Relaxed surfaces of Tl2Ir2O7 (Fd-3m)

Miller indices refer to the conventional cell with roughly a = 10.2 Å. A slab's termination, or an adsorbate's site, needn't be the most stable one. Unless it was free, the lattice is the bulk crystal's, which may come from another functional.

A (111) slab (8 Ir, 28 O and 8 Tl atoms, net moment 7.2 μB), relaxed in r2SCAN with the first 18 atoms held:
44
Lattice="7.2291 0 0 -3.6146 6.2606 0 0 0 24.7295" pbc="T T F"
O 1.807 0.651 10.707
O -0.34 4.37 10.707
O 3.955 4.37 10.707
Ir 0 0 11.167
Ir 3.615 0 11.167
Ir -1.807 3.13 11.167
Tl 1.807 3.13 11.167
O -0.34 1.89 11.627
O 3.955 1.89 11.627
O 1.807 5.61 11.627
O -1.807 3.523 13.103
O -3.274 6.064 13.103
O -0.34 6.064 13.103
O 1.807 3.13 13.38
Tl 0 2.087 14.118
Tl 3.615 2.087 14.118
Ir -1.807 5.217 14.118
Tl 1.807 5.217 14.118
O -0.363 1.877 7.283
O 3.977 1.877 7.283
O 1.807 5.636 7.283
O -1.807 5.217 7.454
Tl 1.807 1.014 8.166
Ir 5.422 1.043 8.162
Tl -0.026 4.189 8.166
Tl 3.64 4.189 8.166
O 1.807 3.13 8.863
O 3.961 0.2 9.264
O 6.883 0.2 9.264
O 5.422 2.731 9.264
O 5.422 1.043 14.816
O 1.807 0.699 15.086
O -0.298 4.346 15.086
O 3.913 4.346 15.086
O 0.35 2.289 16.605
O 3.265 2.289 16.605
O 1.807 4.813 16.605
Ir 1.807 0.989 16.994
Ir -0.047 4.201 16.994
Ir 3.661 4.201 16.994
Tl 5.422 1.043 17.199
O -1.807 3.601 17.492
O -3.207 6.025 17.492
O -0.408 6.025 17.492

A (110) slab (12 Ir, 42 O and 12 Tl atoms, net moment 8.5 μB), relaxed in r2SCAN with the first 32 atoms held:
66
Lattice="7.2291 0 0 0 10.2235 0 0 0 25.2437" pbc="T T F"
Ir 0 0 10.815
Ir 3.615 0 10.815
O 5.422 0.797 10.815
O 1.807 3.353 10.815
O 5.422 3.834 10.815
Tl 0 5.112 10.815
Tl 3.615 5.112 10.815
O 1.807 6.39 10.815
O 5.422 6.871 10.815
O 1.807 9.427 10.815
O 0.34 1.278 12.282
O 3.274 1.278 12.282
O 3.955 8.946 12.282
O 6.889 8.946 12.282
Ir 1.807 2.556 12.622
Tl 5.422 2.556 12.622
Tl 1.807 7.668 12.622
Ir 5.422 7.668 12.622
O 0.34 3.834 12.962
O 3.274 3.834 12.962
O 3.955 6.39 12.962
O 6.889 6.39 12.962
Tl 0 0 14.429
Tl 3.615 0 14.429
O 5.422 1.278 14.429
O 1.807 1.759 14.429
O 5.422 4.315 14.429
Ir 0 5.112 14.429
Ir 3.615 5.112 14.429
O 1.807 5.909 14.429
O 5.422 8.465 14.429
O 1.807 8.946 14.429
O 5.422 1.168 7.131
O 1.807 9.056 7.131
O 1.807 1.76 7.269
O 5.422 8.463 7.269
Tl 0 0 7.351
Tl 3.615 0 7.351
O 0.367 3.745 8.685
O 3.248 3.745 8.685
O 3.981 6.479 8.685
O 6.863 6.479 8.685
Ir 1.807 2.596 8.931
Tl 5.422 2.555 8.923
Ir 5.422 7.628 8.931
Tl 1.807 7.669 8.923
O 0.332 1.271 9.37
O 3.283 1.271 9.37
O 3.946 8.953 9.37
O 6.897 8.953 9.37
O 0.347 3.827 15.749
O 3.268 3.827 15.749
O 3.961 6.397 15.749
O 6.882 6.397 15.749
Ir 1.807 2.711 16.214
Ir 5.422 7.513 16.214
Tl 5.422 2.835 16.401
Tl 1.807 7.388 16.401
O 0.405 1.797 17.122
O 3.21 1.797 17.122
O 4.019 8.427 17.122
O 6.825 8.427 17.122
Ir 0 0 17.411
Ir 3.615 0 17.411
O 5.422 0.563 17.453
O 1.807 9.66 17.453

A (331) slab (20 Ir, 70 O and 20 Tl atoms, net moment 12.7 μB), relaxed in r2SCAN with the first 44 atoms held:
110
Lattice="7.2291 0 0 3.6146 15.7555 0 0 0 26.9343" pbc="T T F"
O 5.422 3.732 11.194
O 1.807 3.263 11.305
O 3.955 9.044 11.449
O 6.889 9.044 11.449
O 5.422 0.776 11.891
Ir 0 0 12.074
Ir 3.615 0 12.074
Tl 1.807 7.878 12.074
Ir 5.422 7.878 12.074
O 5.422 14.98 12.257
O 3.955 6.712 12.698
O 6.889 6.712 12.698
O 9.036 12.492 12.843
O 5.422 12.024 12.953
O 3.274 1.58 13.208
O 7.569 1.58 13.208
Ir 1.807 2.902 13.246
Tl 5.422 2.902 13.246
Tl 3.615 10.78 13.246
Tl 7.229 10.78 13.246
O 3.274 4.224 13.284
O 7.569 4.224 13.284
O 9.036 9.536 13.54
O 5.422 9.068 13.65
O 7.569 14.848 13.795
O 10.504 14.848 13.795
O 1.807 6.58 14.236
Ir 3.615 5.805 14.419
Ir 7.229 5.805 14.419
Tl 5.422 13.682 14.419
Ir 9.036 13.682 14.419
O 5.422 5.029 14.602
O 3.274 12.517 15.043
O 7.569 12.517 15.043
O 1.807 2.541 15.188
O 5.422 2.073 15.299
Tl 3.615 0.829 15.592
Tl 7.229 0.829 15.592
O 3.955 7.385 15.554
O 6.889 7.385 15.554
Ir 5.422 8.707 15.592
Tl 9.036 8.707 15.592
O 3.955 10.029 15.63
O 6.889 10.029 15.63
O 1.807 4.927 7.868
O 4.017 6.237 7.883
O 6.827 6.237 7.883
Ir 3.617 4.443 8.084
Ir 7.227 4.443 8.084
O 5.422 0.062 8.211
O 1.807 0.574 8.229
O 5.422 3.883 8.243
Tl 1.807 7.435 8.285
Ir 5.422 7.404 8.468
O 3.995 8.659 8.586
O 6.849 8.659 8.586
Tl 3.682 14.874 8.635
Tl 7.162 14.874 8.635
O 5.422 13.558 8.719
O 3.256 2.775 8.793
O 7.588 2.775 8.793
O 9.036 13.015 9.068
Ir 1.807 1.892 9.674
Tl 5.422 1.893 9.672
O 5.422 10.791 9.682
Ir 3.659 10.034 9.832
Ir 7.185 10.034 9.832
O 9.036 9.337 9.965
O 5.422 6.724 10.343
O 0.301 0.901 10.402
O 3.314 0.901 10.402
O 1.807 6.309 10.528
Tl 5.422 12.909 10.869
Ir 9.036 12.862 10.902
O 3.309 14.157 10.945
O 7.534 14.157 10.945
Tl 3.575 4.999 11.008
Tl 7.269 4.999 11.008
O 3.321 11.585 10.969
O 7.523 11.585 10.969
O 5.422 15.344 15.845
O 9.036 14.961 15.893
O 3.27 4.905 16.11
O 7.574 4.905 16.11
O 5.422 12.358 16.538
Ir 1.807 3.728 16.834
Tl 5.422 3.76 16.796
Ir 3.617 11.59 16.779
Ir 7.227 11.59 16.779
O 9.036 10.795 16.899
O 3.24 2.687 17.369
O 7.604 2.687 17.369
O 5.422 8.183 17.462
O 1.807 7.784 17.615
O 3.159 13.163 17.747
O 7.684 13.163 17.747
Ir 9.036 14.552 17.755
O 7.648 15.753 17.898
O 10.425 15.753 17.898
Tl 3.582 6.528 18.017
Tl 7.262 6.528 18.017
Tl 5.422 14.464 18.117
O 1.807 4.96 18.299
O 5.422 5.361 18.253
O 4.066 10.573 18.333
O 6.777 10.573 18.333
Ir 5.422 9.326 18.958
Tl 9.036 9.593 19.211
O 4.026 8.281 19.628
O 6.818 8.281 19.628

A (211) slab (20 Ir, 70 O and 20 Tl atoms, net moment 12.6 μB), relaxed in r2SCAN with the first 40 atoms held:
110
Lattice="7.2291 0 0 0 17.7077 0 0 0 24.8344" pbc="T T F"
O 3.955 3.967 10.527
O 6.889 3.967 10.527
O 3.955 17.248 10.527
O 6.889 17.248 10.527
O 1.807 5.443 10.981
O 1.807 9.869 10.981
Tl 1.807 2.951 11.374
Ir 5.422 2.951 11.374
O 5.422 9.592 11.374
Ir 1.807 11.805 11.374
Tl 5.422 11.805 11.374
O 5.422 14.019 11.374
O 1.807 0.46 11.767
O 1.807 13.741 11.767
O 3.955 1.936 12.221
O 6.889 1.936 12.221
O 3.955 6.363 12.221
O 6.889 6.363 12.221
Ir 0 0 12.417
Ir 3.615 0 12.417
Tl 0 8.854 12.417
Tl 3.615 8.854 12.417
O 0.34 11.345 12.614
O 3.274 11.345 12.614
O 0.34 15.772 12.614
O 3.274 15.772 12.614
O 5.422 3.967 13.068
O 5.422 17.248 13.068
O 1.807 3.689 13.461
Tl 1.807 5.903 13.461
Ir 5.422 5.903 13.461
O 1.807 8.116 13.461
Ir 1.807 14.756 13.461
Tl 5.422 14.756 13.461
O 5.422 7.838 13.853
O 5.422 12.265 13.853
O 0.34 0.46 14.308
O 3.274 0.46 14.308
O 0.34 13.741 14.308
O 3.274 13.741 14.308
Tl 5.422 6.141 7.101
O 5.422 3.771 7.191
O 4.002 13.338 7.531
O 6.842 13.338 7.531
O 1.807 11.885 7.624
O 1.807 7.729 7.777
Ir 5.422 14.407 7.955
O 3.937 0.656 8.121
O 6.907 0.656 8.121
Tl 3.76 2.992 8.284
Tl 7.083 2.992 8.284
Ir 0.073 11.658 8.34
Ir 3.541 11.658 8.34
O 5.422 16.118 8.438
O 0.346 5.46 8.55
O 3.268 5.46 8.55
O 0.284 9.796 8.563
O 3.331 9.796 8.563
O 1.807 2.433 9.001
O 5.422 11.319 8.968
Tl 1.807 0.052 9.189
Ir 5.422 0.157 9.23
Ir 1.807 8.742 9.235
Tl 5.422 8.787 9.249
O 1.807 15.519 9.252
O 5.422 2.007 9.713
O 5.422 6.423 9.748
O 0.334 7.808 10.128
O 3.281 7.808 10.128
O 0.32 12.309 10.131
O 3.294 12.309 10.131
Ir 0.01 5.892 10.294
Ir 3.604 5.892 10.294
Tl 0.072 14.848 10.398
Tl 3.543 14.848 10.398
Tl 3.624 2.787 14.499
Tl 7.22 2.787 14.499
Ir 0.022 11.808 14.489
Ir 3.593 11.808 14.489
O 3.898 5.502 14.662
O 6.946 5.502 14.662
O 3.953 9.872 14.706
O 6.891 9.872 14.706
O 1.807 11.388 15.032
O 1.807 15.817 15.119
Ir 1.807 0.07 15.611
Ir 5.422 8.841 15.604
Tl 1.807 9.005 15.629
Tl 5.422 0.022 15.656
O 5.422 2.497 15.79
O 1.807 6.33 15.789
O 1.807 1.93 15.888
O 5.422 15.27 15.947
O 3.883 7.821 16.312
O 6.961 7.821 16.312
O 3.953 12.267 16.427
O 6.89 12.267 16.427
Ir 3.631 5.978 16.468
Ir 7.213 5.978 16.468
Tl 0.177 14.858 16.598
Tl 3.438 14.858 16.598
O 0.366 17.313 16.75
O 3.248 17.313 16.75
Ir 5.422 11.368 17.015
O 5.422 5.836 17.149
O 0.417 4.64 17.544
O 3.197 4.64 17.544
O 5.422 9.678 17.534
O 1.807 14.273 17.725
Tl 5.422 3.522 18.03
